Relaxed structures from a DFT study of one Pb atom on free-standing monolayer 1H-MoSe2 with a vacancy of one Mo and all its six Se neighbours

They can include metastable forms and reference structures, such as a clean host or a free molecule. Learned potentials proposed many of the starting structures, and made any amorphous part.

A slab (Mo26PbSe48), relaxed in r2SCAN+rVV10:
75
Lattice="14.8664 8.5831 0 -14.8664 8.5831 0 0 0 17" pbc="T T F"
Se -3.077 1.776 6.859
Se 3.075 1.776 6.859
Se -1.6 4.621 6.854
Se 1.598 4.621 6.854
Se -4.926 4.72 6.856
Se 4.924 4.721 6.856
Se -8.282 4.781 6.851
Se 8.28 4.781 6.851
Se -6.639 7.633 6.856
Se -3.292 7.601 6.856
Se -0.001 7.605 6.851
Se 3.29 7.601 6.856
Se 6.637 7.633 6.856
Se -10.066 7.658 6.854
Se 10.064 7.658 6.854
Se -8.317 10.488 6.856
Se -4.938 10.516 6.856
Se -1.626 10.541 6.855
Se 1.625 10.541 6.855
Se 4.936 10.516 6.856
Se 8.315 10.488 6.856
Se -3.203 13.472 6.854
Se 3.201 13.471 6.854
Se -0.001 13.614 6.858
Pb -0.002 0.001 8.499
Mo -1.416 2.732 8.5
Mo 1.414 2.732 8.5
Mo -4.859 2.805 8.5
Mo 4.858 2.805 8.5
Mo -6.606 5.707 8.5
Mo -3.269 5.658 8.5
Mo -0.001 5.659 8.5
Mo 3.267 5.658 8.5
Mo 6.604 5.707 8.5
Mo -9.967 5.754 8.5
Mo 9.965 5.754 8.5
Mo -11.794 8.442 8.5
Mo 11.791 8.442 8.5
Mo -8.334 8.585 8.5
Mo -4.956 8.584 8.5
Mo -1.641 8.592 8.5
Mo 1.639 8.592 8.5
Mo 4.954 8.583 8.5
Mo 8.332 8.585 8.5
Mo -6.622 11.45 8.5
Mo -3.267 11.508 8.5
Mo 3.265 11.507 8.5
Mo 6.62 11.45 8.5
Mo -0.001 11.556 8.5
Mo -1.658 14.576 8.5
Mo 1.657 14.575 8.5
Se -3.077 1.776 10.142
Se 3.075 1.776 10.142
Se -1.6 4.621 10.146
Se 1.598 4.621 10.146
Se -4.926 4.721 10.145
Se 4.924 4.721 10.145
Se -8.282 4.781 10.149
Se 8.28 4.781 10.149
Se -6.639 7.633 10.144
Se -3.292 7.601 10.144
Se -0.001 7.605 10.149
Se 3.29 7.601 10.144
Se 6.637 7.633 10.144
Se -10.066 7.658 10.146
Se 10.064 7.657 10.147
Se -8.317 10.488 10.145
Se -4.938 10.516 10.144
Se -1.626 10.541 10.145
Se 1.625 10.541 10.145
Se 4.936 10.516 10.144
Se 8.315 10.488 10.145
Se -3.203 13.472 10.146
Se 3.201 13.471 10.146
Se -0.001 13.614 10.142
